Relaxed structures: Sc3Au on amorphous Al2O3

The learned potential PET-MAD made the oxide and the electrode by melting and quenching. DFT then relaxed the atoms toward forces of 0.1 eV/Å.

A periodic stack of oxide and electrode (Al58Au13O87Sc40), relaxed in r2SCAN:
198
Lattice="10.5 0 0 0 10.5 0 0 0 25.9" pbc="T T T"
O 7.37 8.135 0.204
Al 9.804 3.095 0.406
O 1.701 5.556 0.41
O 6.833 5.381 0.62
Al 0.06 6.049 0.582
O 4.25 1.441 1.062
O 1.107 2.86 1.101
O 9.005 1.623 1.235
O 3.991 4.299 1.17
O 2.282 9.25 1.218
Al 4.868 10.124 1.294
O 6.51 2.926 1.397
O 9.698 4.656 1.372
Al 9.835 0.025 1.547
O 6.626 10.487 1.453
Al 2.569 5.121 1.849
O 5.356 8.317 1.814
Al 4.809 2.877 1.921
O 0.123 7.292 1.877
Al 7.374 1.489 1.95
Al 7.137 8.812 2.127
O 0.762 0.679 2.265
Al 1.679 7.989 2.275
Al 6.951 5.571 2.389
O 2.922 6.776 2.485
O 8.94 9.293 2.463
O 7.742 7.113 2.715
Al 1.225 2.441 2.804
Al 2.299 10.476 2.815
O 4.054 10.216 2.899
Al 4.548 7.288 2.975
Al 9.51 4.428 3.151
O 5.409 5.757 3.24
Al 9.379 7.551 3.23
O 1.996 4.216 3.288
O 7.773 4.31 3.36
O 5.219 3.084 3.619
O 7.442 1.544 3.728
O 10.246 2.925 3.693
O 1.476 9.086 3.677
O 2.426 1.541 3.757
O 9.909 5.872 3.973
O 6.658 9.535 3.97
Al 4.943 9.859 4.376
Al 7.092 3.11 4.542
Al 4.799 4.525 4.511
O 4.394 8.174 4.523
O 9.577 0.285 4.894
Al 7.693 0.125 4.96
O 3.578 5.736 5.007
O 9.816 8.027 4.952
Al 0.302 9.47 5.021
Al 2.177 4.643 5.064
Al 9.949 2.013 5.207
Al 2.818 1.701 5.499
O 4.155 0.432 5.574
O 3.409 3.411 5.596
O 6.151 4.27 5.691
Al 10.047 6.359 5.727
O 8.448 2.767 5.788
Al 4.191 7.12 5.88
O 1.036 1.966 5.996
O 1.01 5.368 6.132
O 1.306 9.746 6.401
O 8.625 5.796 6.624
O 5.665 6.747 6.718
Al 6.895 5.493 6.951
O 3.153 7.491 7.215
Sc 4.636 3.586 7.446
Sc 4.852 0.417 7.516
Al 1.853 8.643 7.726
Sc 0.951 0.856 7.79
Sc 7.795 2.348 7.752
Sc 1.848 5.832 8.272
Sc 7.595 9.799 8.322
Sc 9.219 5.497 8.656
Sc 4.786 7.018 8.685
Au 3.156 1.951 8.976
Au 6.639 4.606 9.374
Au 9.363 1.036 9.587
Au 7.695 7.505 9.701
Sc 0.027 8.323 9.723
Sc 5.914 1.57 10.167
Au 5.497 9.295 10.227
Sc 2.839 9.997 10.193
Sc 3.908 4.311 10.323
Sc 1.017 2.546 10.677
Au 0.688 5.291 10.755
Sc 8.447 3.189 11.212
Sc 2.7 7.148 11.368
Sc 8.386 9.807 11.546
Sc 5.762 6.632 11.578
Sc 8.905 6.361 11.759
Au 0.757 9.704 12.027
Sc 3.609 1.62 12.557
Sc 5.811 3.833 13.002
Sc 2.192 4.476 13.016
Sc 5.656 9.608 13.082
Au 7.42 1.389 13.211
Sc 10.365 1.377 13.562
Sc 0.458 7.417 13.668
Sc 9.743 4.314 14.083
Sc 2.568 9.67 14.17
Sc 7.367 6.369 14.41
Sc 3.964 6.521 14.552
Sc 8.647 9.637 14.966
Sc 4.768 0.896 15.553
Sc 2.328 2.788 15.615
Au 4.757 3.936 15.57
Sc 7.315 2.601 15.68
Au 5.827 8.376 15.655
Au 0.869 8.42 16.169
Sc 1.13 5.674 16.324
Au 8.674 4.798 16.615
Au 2.101 0.497 17.01
Sc 8.768 7.387 17.148
Sc 3.463 8.551 17.139
Sc 6.06 5.758 17.162
Sc 10.246 2.698 17.283
Sc 6.868 10.153 17.469
Sc 10.196 9.821 18.209
Sc 4.841 2.837 18.401
O 5.966 4.58 19.05
Al 1.862 1.863 19.101
O 3.023 3.219 19.145
Al 8.113 4.525 19.056
O 3.629 8.283 19.146
Al 2.058 4.78 19.235
O 0.194 2.64 19.302
O 9.285 8.048 19.29
O 6.507 9.462 19.325
O 1.236 6.489 19.565
Al 7.415 7.896 19.629
O 8.061 2.867 19.905
Al 4.952 9.03 20.013
O 10.396 0.216 20.087
O 3.534 5.611 20.243
Al 5.296 5.688 20.235
O 5.303 1.851 20.278
O 9.305 5.29 20.316
Al 10.179 6.884 20.299
Al 2.614 7.353 20.286
Al 9.497 1.729 20.376
O 5.565 7.412 20.603
O 2.357 1.214 20.788
Al 6.933 1.907 20.853
O 1.632 8.746 20.865
O 1.457 4.438 21.133
Al 1.236 10.408 21.138
O 8.114 0.612 21.175
O 4.469 10.042 21.33
Al 10.259 4.254 21.414
Al 3.976 1.551 21.518
O 7.679 8.115 21.498
O 9.931 2.591 21.895
O 5.92 5.379 21.903
O 4.027 3.408 22.034
Al 2.919 4.912 21.978
O 2.685 6.965 22.112
O 10.332 7.159 22.169
Al 8.064 9.664 22.243
Al 6.357 7.135 22.328
O 6.809 2.604 22.526
Al 1.32 8.187 22.581
Al 5.566 3.876 22.786
O 0.754 9.987 22.79
O 9.527 4.748 22.996
Al 4.945 9.845 23.022
O 5.027 8.051 23.193
O 6.662 10.254 23.197
O 4.222 0.976 23.277
Al 9.2 6.406 23.42
Al 9.435 3.029 23.615
O 3.16 5.286 23.718
O 9.028 9.132 23.651
Al 7.193 1.331 23.785
O 7.401 6.691 23.793
Al 3.6 7.061 23.829
O 8.964 1.236 23.903
Al 10.274 0 24.207
O 2.283 8.3 24.219
O 5.571 4.237 24.505
O 0.283 2.992 24.738
O 1.487 0.572 25.045
O 3.292 2.874 24.983
Al 4.434 1.451 25.064
O 6.178 1.848 25.058
O 8.414 3.472 25.119
O 9.766 6.856 25.091
Al 3.931 4.667 25.212
O 4.62 6.531 25.274
Al 8.857 8.438 25.275
Al 1.715 2.309 25.428
Al 6.407 6.753 25.438
Al 2.486 9.626 25.409
O 4.238 10.062 25.399
Al 6.776 3.655 25.694
O 9.916 9.741 25.856

A periodic stack of oxide and electrode (Al58Au13O87Sc40), relaxed in r2SCAN:
198
Lattice="10.5 0 0 0 10.5 0 0 0 26.646" pbc="T T T"
O 6.352 3.716 0.276
O 9.133 4.622 0.317
Al 5.808 2.033 0.485
O 6.526 6.229 0.511
O 4.056 1.578 0.552
Al 3.028 6.011 0.568
Al 0.397 0.747 0.664
Al 3.641 10.318 0.768
Al 2.742 2.706 0.932
O 1.791 10.081 0.858
O 1.177 6.321 1.143
Al 5.793 7.786 1.229
Al 1.27 8.193 1.183
Al 7.553 4.954 1.271
O 9.865 8.439 1.339
O 3.252 4.326 1.354
Al 10.238 5.426 1.505
O 5.041 9.575 1.609
O 4.216 6.916 1.715
O 10.212 1.44 2.134
O 6.25 1.53 2.122
O 8.755 6.174 2.23
O 2.296 2.38 2.606
O 0.337 4.35 2.704
O 6.749 7.868 2.713
Al 8.589 8.199 2.741
O 8.167 10.016 2.715
Al 6.367 10.277 2.692
O 7.282 4.271 2.885
O 2.026 8.327 2.865
Al 0.633 2.673 3.177
Al 3.147 3.877 3.312
Al 3.359 7.134 3.262
Al 6.475 2.768 3.406
Al 9.215 0.787 3.567
O 2.679 5.574 3.639
Al 8.171 5.621 3.939
O 4.697 3.097 3.985
O 7.797 1.873 4.194
Al 0.937 5.321 4.339
O 5.921 9.764 4.285
O 8.702 7.476 4.356
Al 1.189 8.806 4.37
O 10.246 9.837 4.387
Al 6.173 7.835 4.493
O 10.406 1.861 4.556
O 4.333 7.699 4.632
O 1.658 3.68 4.745
O 9.662 5.092 4.806
O 6.602 6.025 4.829
O 1.045 7.122 4.982
Al 4.414 2.478 5.738
O 2.243 9.513 5.658
O 5.85 1.434 5.949
Al 0.972 2.409 5.898
Al 6.344 10.133 5.975
Al 7.575 2.041 6.08
O 7.705 3.833 6.084
Al 8.507 7.634 6.123
O 6.942 8.402 6.067
Al 3.667 8.5 6.096
Al 9.846 10.175 6.137
O 8.19 0.283 6.153
O 2.772 1.8 6.172
Al 6.363 5.061 6.382
Al 9.356 4.714 6.528
O 4.92 3.926 6.579
Al 0.996 7.298 6.799
O 9.984 8.488 6.769
O 0.496 0.773 6.912
O 4.787 9.622 6.865
O 10.28 3.233 6.995
O 8.307 6.15 7.041
O 0.365 5.712 7.129
O 2.776 7.388 7.145
Al 2.27 0.296 7.155
Sc 9.918 2.005 8.632
Sc 5.179 3.92 8.634
Sc 4.886 10.263 8.843
Sc 7.294 6.267 8.883
Au 7.029 1.74 9.008
Sc 0.761 5.121 8.987
Sc 3.488 7.148 9.055
Sc 2.522 2.251 9.685
Sc 9.657 8.66 10.027
Au 6.811 8.63 10.07
Au 3.125 4.784 10.359
Sc 2.112 9.848 10.484
Au 9.311 5.843 10.74
Sc 7.82 3.578 10.84
Au 10.431 0.922 11.2
Sc 4.875 1.865 11.332
Sc 0.503 3.583 11.445
Sc 7.714 0.334 11.534
Sc 5.53 5.54 11.513
Sc 4.674 8.647 11.69
Sc 1.478 6.92 11.815
Sc 8.003 7.539 12.429
Sc 3.105 4.218 13.061
Sc 2.233 1.24 13.171
Au 6.567 2.734 13.243
Sc 10.347 9.752 13.391
Au 4.99 0.161 13.542
Au 10.018 5.408 13.606
Sc 9.394 2.675 13.758
Au 4.385 6.433 13.975
Sc 3.058 8.828 14.159
Sc 7.056 5.152 14.316
Sc 7.402 0.55 14.835
Sc 6.111 8.193 15.137
Sc 4.553 2.519 15.238
Au 1.534 3.091 15.304
Sc 1.733 6.142 15.281
Sc 9.208 7.554 15.333
Au 1.096 8.882 15.917
Sc 9.911 1.236 16.407
Sc 9.808 4.675 16.452
Sc 4.691 5.274 16.545
Sc 2.446 0.65 16.623
Au 5.307 0.156 16.745
Sc 7.143 3.155 17.002
Au 8.157 9.431 16.977
Sc 3.793 8.266 17.327
Sc 7.274 6.642 17.75
Sc 1.752 3.478 18.189
Sc 10.394 7.768 18.258
Sc 4.588 1.965 18.554
Al 0.347 0.734 19.069
Sc 7.626 0.564 19.185
Sc 9.136 3.578 19.215
Al 5.927 4.393 19.349
O 3.691 8.143 19.317
O 6.723 7.355 19.547
O 0.425 2.571 19.744
O 0.907 9.482 19.776
O 2.454 4.552 19.872
O 9.38 0.328 20.136
Al 1.226 5.838 20.094
O 9.516 7.648 20.108
Al 5.064 7.309 20.189
O 5.009 2.971 20.314
O 4.907 5.523 20.444
Al 2.417 8.786 20.379
Al 7.91 7.327 20.856
Al 9.801 9.265 20.887
O 2.003 7.2 21.106
O 6.796 0.778 21.222
Al 3.742 4.252 21.18
Al 0.878 3.133 21.345
O 5.179 8.465 21.468
O 0.432 4.886 21.57
O 8.148 8.868 21.708
Al 5.824 2.188 21.809
O 2.539 2.883 21.764
O 7.595 5.948 21.797
O 2.737 9.793 21.851
O 10.24 2.417 22.434
O 7.322 3.121 22.519
O 0.075 9.395 22.509
Al 7.18 10.058 22.491
Al 4.447 9.495 22.625
O 4.622 0.911 22.654
O 4.763 3.442 22.674
O 3.272 5.385 22.748
Al 2.513 6.925 22.763
Al 1.507 10.289 23.035
Al 3.449 2.148 23.087
Al 8.7 2.172 23.064
Al 7.327 4.866 23.065
Al 0.075 5.234 23.257
O 8.207 0.543 23.618
O 0.867 6.797 23.556
O 3.537 8.093 23.64
O 5.994 9.523 23.735
O 1.923 1.308 23.765
O 8.916 5.055 23.932
Al 4.224 4.605 24.021
Al 0.047 8.332 23.98
O 6.037 5.014 24.314
O 3.286 3.169 24.64
O 0.614 4.129 24.649
O 1.414 9.34 24.571
O 8.823 2.559 24.914
Al 1.611 2.676 24.861
O 9.309 8.109 25.098
Al 2.915 8.65 25.169
Al 9.446 4.112 25.333
Al 8.261 0.986 25.352
Al 5.934 9.765 25.466
O 4.014 5.51 25.727
O 4.168 9.749 25.779
O 6.572 0.922 25.936
Al 5.716 5.163 26.041
O 9.43 0.14 26.376
O 2.529 7.718 26.549
Al 8.835 8.879 26.536
O 1.329 2.163 26.555
O 6.98 8.804 26.602

A periodic stack of oxide and electrode (Al58Au13O87Sc40), relaxed in r2SCAN:
198
Lattice="10.5 0 0 0 10.5 0 0 0 26.745" pbc="T T T"
O 4.587 2.38 0.09
O 3.872 5.299 0.137
O 10.208 7.489 0.054
Al 5.893 8.633 0.163
O 6.707 4.208 0.272
O 5.727 10.328 0.313
O 0.491 1.734 0.503
Al 5.042 4.057 0.565
O 7.592 8.241 0.611
Al 0.535 3.497 0.802
O 4.386 7.899 0.753
Al 5.661 1.3 1.145
Al 2.361 5.36 1.099
O 0.505 9.674 1.077
Al 7.847 3.654 1.442
O 7.373 1.859 1.56
O 9.598 3.966 1.726
O 2.116 3.709 1.76
Al 0.272 7.966 1.802
Al 0.847 0.675 1.936
O 1.664 6.791 1.875
O 4.736 4.133 2.351
Al 7.703 7.845 2.413
O 6.127 6.983 2.485
O 9.278 7 2.542
Al 4.486 7.742 2.498
Al 8.232 0.801 2.711
O 4.733 1.56 2.671
O 2.329 1.11 2.755
Al 3.347 2.854 2.767
O 7.54 4.701 2.848
O 7.686 9.607 2.95
O 9.993 0.916 3.001
Al 5.889 5.298 3.109
Al 9.335 5.255 3.279
O 4.378 9.234 3.299
Al 3.75 0.282 3.445
O 3.649 6.551 3.492
Al 1.801 6.762 3.733
O 0.889 8.376 3.727
O 0.649 5.265 3.77
O 7.996 1.57 4.258
O 2.814 3.225 4.512
O 7.567 7.676 4.744
Al 9.863 1.193 4.83
O 5.728 5.641 4.812
Al 7.685 9.379 4.764
Al 1.203 4.052 4.957
O 10.364 2.884 5.091
O 8.741 5.095 5.082
O 3.886 0.571 5.213
O 9.256 9.961 5.173
Al 0.348 9.188 5.282
O 2.297 6.516 5.441
Al 7.34 6.124 5.496
Al 4.114 6.388 5.45
Al 6.909 1.673 5.617
O 6.475 10.377 5.602
O 0.864 0.433 5.756
Al 3.757 2.29 5.755
O 5.494 2.744 5.877
Al 4.856 9.772 6.071
O 4.417 8.055 6.21
Al 9.369 3.858 6.359
O 0.211 7.919 6.493
O 8.119 2.416 6.636
O 0.709 4.752 6.555
O 4.07 4.987 6.692
Al 1.253 6.468 6.848
Al 5.661 4.234 7.093
O 6.845 5.612 7.09
O 2.883 2.248 7.28
Al 1.219 1.265 7.43
O 4.884 10.105 7.838
Sc 3.73 8.364 8.32
Sc 3.133 4.294 8.445
Sc 10.151 8.198 8.463
Sc 8.291 2.45 8.641
Sc 10.378 4.691 8.933
Sc 3.985 1.113 8.985
Sc 7.239 5.777 9.077
Au 1.877 6.625 9.285
Au 1.483 10.169 9.307
Sc 6.498 9.413 9.38
Au 5.66 3.413 9.504
Sc 0.903 2.081 10.517
Sc 9.295 10.221 10.643
Sc 4.444 6.833 11.02
Au 8.976 3.72 11.245
Au 4.228 9.731 11.201
Sc 9.282 6.867 11.298
Sc 6.84 1.607 11.375
Sc 1.572 8.416 11.391
Sc 1.621 5.15 11.598
Sc 4.071 3.044 11.82
Sc 6.962 8.843 12.432
Sc 6.791 5.272 12.459
Sc 2.191 0.409 13.186
Au 9.936 9.538 13.181
Au 5.349 0.792 13.44
Sc 9.533 1.745 13.364
Au 1.715 3.098 13.417
Sc 4.194 8.648 13.849
Sc 9.789 4.748 13.873
Sc 3.608 5.228 14.277
Sc 1.366 7.442 14.331
Sc 6.721 3.154 14.594
Sc 8.953 7.558 14.708
Sc 7.384 0.029 15.281
Sc 3.944 1.968 15.446
Sc 6.156 6.961 15.385
Au 2.834 10.004 15.87
Sc 0.149 10.106 15.869
Sc 0.941 2.725 15.965
Au 8.846 2.195 16.241
Au 0.763 5.573 16.253
Au 5.247 4.788 16.587
Sc 3.322 7.431 16.79
Sc 8.277 5.036 16.935
Au 7.747 8.269 17.199
Sc 5.248 9.996 17.324
Sc 6.254 2.556 17.584
Sc 2.834 4.437 17.643
Sc 10.409 7.539 17.853
Sc 8.782 0.42 18.409
Sc 10.34 3.675 18.644
Sc 5.972 6.334 19.012
O 4.072 7.505 19.448
O 5.037 10.238 19.37
O 1.384 7.698 19.465
O 6.099 2.359 19.746
O 2.38 4.98 19.669
O 9.075 2.357 19.79
Al 7.721 3.532 19.776
Al 2.642 6.657 20.071
O 1.172 2.544 20.223
Al 3.987 9.134 20.188
O 2.46 10.088 20.226
Al 9.136 6.493 20.329
O 9.538 8.297 20.278
Al 0.832 9.162 20.305
O 7.663 10.445 20.295
O 10.28 0.159 20.419
Al 6.125 0.672 20.353
O 7.383 6.46 20.622
Al 2.383 1.232 20.802
O 3.597 2.553 20.825
O 5.162 5.073 20.845
Al 2.282 3.781 20.898
Al 10.221 1.839 21.009
Al 5.24 3.331 21.101
Al 8.919 9.679 21.154
O 7.178 3.577 21.574
Al 6.577 5.562 21.919
O 2.575 6.813 21.882
O 4.445 8.896 21.861
O 5.566 0.852 22.04
O 9.918 6.337 21.997
O 0.885 8.896 22.145
O 1.456 1.134 22.353
O 9.876 2.738 22.469
Al 0.902 7.166 22.541
O 1.993 3.982 22.612
O 9.181 10.213 22.836
O 5.794 6.909 22.863
Al 4.016 7.331 22.924
O 4.907 3.443 23.027
Al 8.35 3.429 23.134
Al 4.953 9.945 23.249
O 7.735 5.161 23.289
Al 0.497 10.304 23.289
Al 5.738 1.948 23.447
Al 0.967 2.624 23.574
Al 3.39 4.201 23.747
Al 9.315 5.91 23.734
O 7.467 1.885 23.887
O 6.662 9.504 23.863
Al 6.74 7.684 24.12
Al 8.091 0.151 24.184
O 3.742 5.903 24.201
O 0.507 6.573 24.16
O 3.788 8.761 24.158
O 4.651 0.905 24.358
O 0.268 1.266 24.515
O 8.424 7.414 24.586
O 2.639 2.885 24.741
O 0.879 9.384 24.781
Al 2.511 9.109 25.354
O 5.724 7.48 25.525
Al 3.53 1.571 25.585
O 8.977 10.097 25.656
Al 0.857 6.569 25.849
Al 4.088 6.778 25.887
Al 0.395 0.273 26.015
O 2.401 7.442 25.969
O 2.532 0.224 26.096
Al 8.855 8.343 26.092
O 1.075 4.988 26.638

A periodic stack of oxide and electrode (Al58Au13O87Sc40), relaxed in r2SCAN:
198
Lattice="10.5 0 0 0 10.5 0 0 0 27.1514" pbc="T T T"
Al 1.639 8.066 0.127
O 8.107 9.524 0.062
Al 3.748 1.06 0.327
O 4.641 2.583 0.307
Al 9.372 5.05 0.452
O 5.758 7.344 0.5
Al 2.147 5.431 0.589
O 8.839 3.343 0.699
O 5.155 10.294 0.66
Al 4.54 8.635 0.8
Al 9.882 9.503 0.815
Al 6.239 3 0.881
O 8.198 6.135 0.972
Al 6.883 10.374 1.013
O 0.483 4.946 1.08
O 9.927 0.692 1.152
O 7.203 1.573 1.237
O 2.372 6.994 1.466
O 1.201 9.358 1.451
Al 6.644 6.188 1.616
Al 1.249 0.77 1.739
O 5.819 4.56 1.789
Al 8.996 1.985 1.921
O 9.527 8.43 2.131
O 3.066 1.163 2.172
O 2.628 4.418 2.184
O 4.117 8.766 2.533
O 0.379 2.405 2.59
Al 0.905 4.107 2.617
O 6.908 9.544 2.647
Al 4.269 4.59 2.785
Al 3.021 7.427 3.003
O 6.995 6.933 3.233
Al 8.141 8.316 3.172
O 4.368 6.281 3.323
Al 0.354 8.919 3.325
Al 5.324 9.591 3.543
O 0.744 0.119 3.573
O 8.389 1.76 3.554
Al 3.686 1.834 3.706
O 5.219 0.795 4.009
O 0.026 4.612 3.987
O 4.526 3.41 4.052
O 1.681 7.894 4.061
Al 0.475 1.667 4.346
Al 5.676 6.781 4.433
Al 7.011 1.334 4.546
O 9.359 8.542 4.452
O 2.164 2.373 4.611
O 5.385 8.46 4.91
O 2.563 5.568 5.266
O 7.532 10.404 5.533
Al 10.061 4.893 5.613
O 5.849 5.523 5.59
O 6.662 2.625 5.673
Al 2.378 3.886 5.673
Al 1.67 6.987 5.656
Al 5.331 3.799 5.891
O 10.161 1.554 5.953
O 10.454 6.588 5.995
Al 9.304 7.906 6.072
O 8.445 4.647 6.25
O 7.656 7.4 6.409
Al 8.987 0.329 6.534
O 0.796 3.932 6.516
O 3.77 3.381 6.646
Sc 6.406 9.038 6.685
Al 7.122 5.741 6.96
O 2.006 8.026 7.029
O 9.833 9.306 7.025
Al 7.769 3.104 7.13
O 8.065 1.354 7.629
Al 0.097 2.68 7.589
O 6.298 4.159 7.566
O 1.465 1.755 8.219
Al 0.711 8.644 8.287
Sc 3.194 2.699 8.525
Sc 3.409 7.68 8.498
Au 5.886 9.337 9.234
Au 9.039 3.681 9.436
Sc 7.579 1.101 9.594
Sc 6.181 4.31 9.611
Sc 0.474 5.55 9.614
Sc 0.809 0.784 9.926
Sc 8.513 8.36 9.955
Au 5.053 1.903 10.394
Sc 3.208 5.465 10.73
Sc 3.656 10.052 10.666
Sc 5.608 7.213 10.854
Sc 1.102 8.159 10.968
Sc 8.479 5.573 11.597
Au 9.181 0.02 11.652
Sc 2.825 2.599 11.826
Sc 9.902 2.799 11.921
Sc 6.378 9.895 12.294
Sc 6.079 2.946 12.728
Sc 1.163 0.351 13.228
Au 4.404 5.12 13.152
Sc 1.346 5.404 13.171
Sc 3.424 8.193 13.185
Sc 9.35 8.283 13.24
Au 3.988 0.669 13.603
Sc 6.566 6.74 13.925
Sc 8.319 0.826 14.25
Au 9.168 5.646 14.252
Sc 3.207 3.108 14.855
Au 5.431 9.054 14.941
Sc 10.215 3.192 15.136
Sc 0.93 7.413 15.513
Sc 3.953 6.216 15.642
Sc 6.725 4.116 15.72
Au 10.406 10.456 15.741
Sc 5.575 1.134 16.008
Sc 2.68 10.092 16.179
Sc 7.859 8.741 16.277
Au 1.596 4.673 16.539
Au 8.214 2.082 16.834
Sc 9.186 5.937 17.061
Au 6.179 6.044 17.582
Sc 5.014 8.68 17.716
Sc 0.619 1.712 17.847
Sc 4.046 3.787 17.985
Sc 10.399 8.98 18.032
Sc 2.134 6.868 18.304
Au 4.393 1.071 18.582
Sc 7.323 0.358 18.725
Sc 7.692 3.968 18.924
Al 0.443 4.335 18.869
O 9.322 5.045 18.862
Al 7.612 7.867 18.868
O 1.114 8.313 19.599
Sc 2.468 10.023 19.588
O 0.158 2.678 19.669
O 1.549 5.431 19.672
O 4.017 4.578 19.812
Al 5.103 5.989 19.89
O 8.831 0.357 20.291
Al 9.431 1.988 20.799
O 8.191 3.27 20.824
O 8.09 7.88 20.751
Al 3.286 2.121 20.912
Al 2.714 5.226 20.994
O 6.512 5.446 20.953
O 2.109 0.768 21.216
O 3.986 6.503 21.339
Al 1.173 7.948 21.298
Al 8.774 9.42 21.338
O 2.617 3.63 21.838
O 2.655 8.811 21.785
Al 7.117 6.877 21.852
Al 7.31 4.226 22.025
O 1.439 6.357 21.972
O 10.369 8.925 22.078
O 9.58 1.676 22.604
Al 4.05 7.829 22.552
O 5.911 7.883 22.636
O 7.706 9.914 22.635
Al 2.86 10.463 22.612
O 3.854 1.638 22.749
O 6.528 3.142 23.045
O 7.95 5.718 22.957
O 4.348 9.674 23.306
Al 0.988 5.77 23.529
Al 6.161 9.505 23.534
Al 2.878 3.295 23.596
O 10.246 4.517 23.595
Al 5.386 2.042 23.695
Al 8.318 0.775 23.776
Al 10.289 2.772 23.843
Al 0.177 8.982 23.846
O 2.455 4.995 24.119
O 10.405 7.133 24.118
O 1.64 10.068 24.121
O 6.504 0.74 24.211
O 3.403 7.571 24.26
O 1.474 2.322 24.35
Al 8.986 5.94 24.401
O 9.287 9.84 24.583
O 4.323 3.126 24.653
O 8.968 2.156 24.946
Al 3.933 9.189 25.09
O 5.721 8.756 25.222
Al 3.252 6.083 25.319
O 7.923 7.227 25.308
Al 1.995 0.916 25.374
O 5.156 5.793 25.393
O 3.697 0.46 25.6
O 9.088 4.86 25.838
Al 6.181 7.148 25.814
Al 8.794 8.673 25.833
Al 8.302 3.283 26.101
Al 4.843 4.017 26.072
O 1.753 6.552 26.292
O 6.611 3.602 26.381
O 10.448 8.553 26.559
O 3.398 4.801 26.71
O 3.278 8.667 26.736
O 1.882 1.134 27.135
